Relaxed crystal structures

GaSiP3 (Pnma), relaxed in r2SCAN:
{"group": "Pnma", "cell": {"a": 20.561, "b": 3.61, "c": 5.426}, "sites": [["Ga", "4c", 0.1999, 0.75, 0.6739], ["Si", "4c", 0.1124, 0.25, 0.1902], ["P", "4c", 0.0273, 0.25, 0.913], ["P", "4c", 0.1042, 0.75, 0.4397], ["P", "4c", 0.2021, 0.25, 0.9457]]}

GaSiAsP2 (Pnma), relaxed in r2SCAN:
{"group": "Pnma", "cell": {"a": 21.411, "b": 3.66, "c": 5.389}, "sites": [["Ga", "4c", 0.2028, 0.75, 0.6513], ["Si", "4c", 0.1165, 0.25, 0.1648], ["As", "4c", 0.0275, 0.25, 0.8848], ["P", "4c", 0.1114, 0.75, 0.4145], ["P", "4c", 0.2032, 0.25, 0.9207]]}

Si3P2 (C2/m), relaxed in r2SCAN:
{"group": "C2/m", "cell": {"a": 15.74, "b": 3.599, "c": 7.75, "beta": 105.14}, "sites": [["Si", "4i", 0.2978, 0, 0.0224], ["Si", "4i", 0.959, 0, 0.3484], ["Si", "4i", 0.9528, 0, 0.855], ["P", "4i", 0.3672, 0, 0.3176], ["P", "4i", 0.361, 0, 0.7917]]}

Si3P2 (Imma), relaxed in r2SCAN:
{"group": "Imma", "cell": {"a": 7.44, "b": 3.572, "c": 16.949}, "sites": [["Si", "4e", 0, 0.25, 0.0427], ["Si", "8i", 0.1632, 0.75, 0.1918], ["P", "8i", 0.2519, 0.25, 0.1173]]}

Ge3P2 (Imma), relaxed in r2SCAN:
{"group": "Imma", "cell": {"a": 7.647, "b": 3.69, "c": 17.651}, "sites": [["Ge", "4e", 0, 0.25, 0.0427], ["Ge", "8i", 0.1649, 0.75, 0.191], ["P", "8i", 0.2533, 0.25, 0.1167]]}

GeSi5P4 (Imm2), relaxed in r2SCAN:
{"group": "Imm2", "cell": {"a": 7.442, "b": 3.587, "c": 17.167}, "sites": [["Si", "2a", 0, 0, 0.045], ["Ge", "2b", 0, 0.5, 0.9585], ["Si", "4c", 0.6633, 0, 0.6916], ["Si", "4c", 0.1635, 0, 0.8067], ["P", "4c", 0.2518, 0, 0.1181], ["P", "4c", 0.7548, 0, 0.3792]]}

Si3P2 (P3m1), relaxed in r2SCAN:
{"group": "P3m1", "cell": {"a": 3.591, "c": 19.02}, "sites": [["Si", "1b", "1/3", "2/3", 0.0265], ["Si", "1b", "1/3", "2/3", 0.1495], ["P", "1a", 0, 0, 0.2004], ["P", "1b", "1/3", "2/3", 0.3869], ["Si", "1c", "2/3", "1/3", 0.438], ["Si", "1c", "2/3", "1/3", 0.5624], ["P", "1b", "1/3", "2/3", 0.6135], ["P", "1a", 0, 0, 0.8049], ["Si", "1c", "2/3", "1/3", 0.8558], ["Si", "1c", "2/3", "1/3", 0.9788]]}

Si3P2 (P21/m), relaxed in r2SCAN:
{"group": "P2_1/m", "cell": {"a": 8.036, "b": 3.591, "c": 7.381, "beta": 95.19}, "sites": [["Si", "2e", 0.1786, 0.25, 0.1805], ["Si", "2e", 0.1893, 0.25, 0.8616], ["Si", "2e", 0.5201, 0.75, 0.0985], ["P", "2e", 0.9255, 0.25, 0.2923], ["P", "2e", 0.3255, 0.75, 0.3053]]}
